Relaxed structures: Zn0.4375Cd0.5625Se/Zn0.4375Cd0.3125Mg0.25Se0.625Te0.375 on InP(001)

Each layer is strained to the substrate's lattice, and an alloy is one quasirandom cell.

Bulk Zn0.4375Cd0.3125Mg0.25Se0.625Te0.375, strained in its (001) plane (5 Cd, 4 Mg, 10 Se, 6 Te and 7 Zn atoms), relaxed in r2SCAN+rVV10:
32
Lattice="8.3226 0 0 0 8.3226 0 0 0 12.4029" pbc="T T T"
Mg 4.228 8.27 0.579
Cd 4.315 4.177 0.761
Zn 8.185 4.309 0.836
Zn 8.285 8.178 0.774
Te 2.006 4.263 2.31
Te 2.066 8.185 2.289
Te 6.287 0.002 2.432
Se 6.346 4.214 2.447
Zn 6.386 2.22 3.872
Zn 6.274 6.164 3.934
Cd 1.938 2.059 3.972
Zn 2.053 6.22 4.012
Se 4.186 6.252 5.265
Te 4.296 2.085 5.429
Se 8.298 6.154 5.385
Se 8.172 2.191 5.565
Mg 8.159 8.271 6.839
Zn 8.289 4.241 6.96
Mg 4.283 8.148 6.956
Cd 4.169 4.316 7.061
Se 1.932 4.281 8.45
Se 6.375 4.317 8.522
Se 6.266 8.143 8.543
Te 2.03 8.244 8.47
Cd 6.243 2.074 9.91
Cd 2.079 2.193 10.04
Zn 6.323 6.218 10.08
Mg 2.023 6.13 10.214
Se 4.277 6.213 11.458
Se 4.203 2.073 11.585
Se 8.21 6.219 11.68
Te 8.27 2.106 11.819

A superlattice of the two layers (21 Cd, 5 Mg, 38 Se, 10 Te and 22 Zn atoms), relaxed in r2SCAN:
96
Lattice="8.3226 0 0 0 8.3226 0 0 0 36.3946" pbc="T T T"
Zn 0.012 4.175 0.641
Zn 8.3 8.303 0.604
Cd 4.158 8.244 0.673
Cd 4.138 4.24 0.795
Se 1.943 0.091 2.108
Se 6.396 4.205 2.141
Se 6.365 8.274 2.088
Se 1.918 4.083 2.205
Zn 1.998 2.048 3.608
Cd 6.294 2.057 3.658
Cd 1.992 6.289 3.67
Cd 6.336 6.265 3.765
Se 4.02 2.078 5.012
Se 0.121 1.961 5.2
Se 4.14 6.243 5.195
Se 0.031 6.366 5.417
Cd 4.1 0.061 6.726
Cd 0.034 4.095 6.734
Cd 4.09 4.1 6.718
Zn 0.035 0.075 6.778
Se 6.336 0.135 8.157
Se 1.962 0.013 8.294
Se 6.227 4.049 8.262
Se 2.06 4.163 8.396
Zn 2.035 2.06 9.675
Zn 6.302 2.06 9.673
Zn 2.011 6.272 9.677
Cd 6.289 6.283 9.668
Se 4.16 2.044 10.906
Se 4.031 6.281 11.038
Se 0.01 2.078 11.101
Se 0.112 6.254 11.229
Zn 0.037 0.045 12.523
Zn 0.032 4.125 12.51
Cd 4.076 4.114 12.52
Cd 4.06 0.057 12.617
Se 6.351 0.024 13.906
Se 6.337 4.143 13.88
Se 1.904 0.133 14.125
Se 1.932 4.033 14.07
Cd 6.318 6.236 15.447
Cd 6.326 2.092 15.523
Cd 1.986 6.22 15.548
Zn 1.954 2.11 15.604
Se 4.06 2.072 16.896
Se 4.192 6.264 16.982
Se 0.057 2.101 17.183
Se 8.264 6.226 17.213
Mg 4.183 0.031 18.404
Cd 4.259 4.137 18.54
Zn 8.31 8.319 18.521
Zn 8.254 4.173 18.575
Te 2.003 4.207 20.132
Te 2.044 8.222 20.095
Te 6.298 0.04 20.165
Se 6.363 4.175 20.154
Zn 6.385 2.225 21.634
Zn 6.296 6.156 21.629
Cd 1.96 2.039 21.835
Zn 2.04 6.218 21.76
Se 4.204 6.242 22.978
Se 8.289 6.17 23.134
Te 4.333 2.066 23.231
Se 8.156 2.189 23.348
Mg 8.186 8.277 24.612
Zn 8.288 4.252 24.703
Mg 4.323 8.1 24.705
Cd 4.174 4.33 24.806
Se 1.937 4.276 26.193
Te 2.069 8.233 26.217
Se 6.376 4.322 26.266
Se 6.288 8.143 26.298
Cd 6.245 2.081 27.654
Cd 2.096 2.187 27.789
Zn 6.32 6.217 27.823
Mg 2.031 6.119 27.956
Se 4.282 6.209 29.204
Se 4.218 2.097 29.345
Se 8.216 6.203 29.401
Te 8.277 2.106 29.557
Mg 4.268 8.279 30.703
Cd 4.354 4.195 30.947
Zn 8.295 8.163 30.886
Zn 8.185 4.312 30.983
Te 2.006 4.283 32.439
Te 2.09 8.143 32.377
Se 6.389 4.221 32.641
Te 6.312 8.284 32.566
Cd 1.914 2.026 34.007
Zn 6.437 2.164 33.997
Zn 2.059 6.226 34.162
Zn 6.319 6.184 34.155
Te 4.273 2.124 35.433
Se 4.176 6.201 35.419
Se 0.034 6.226 35.613
Se 8.226 2.091 35.684
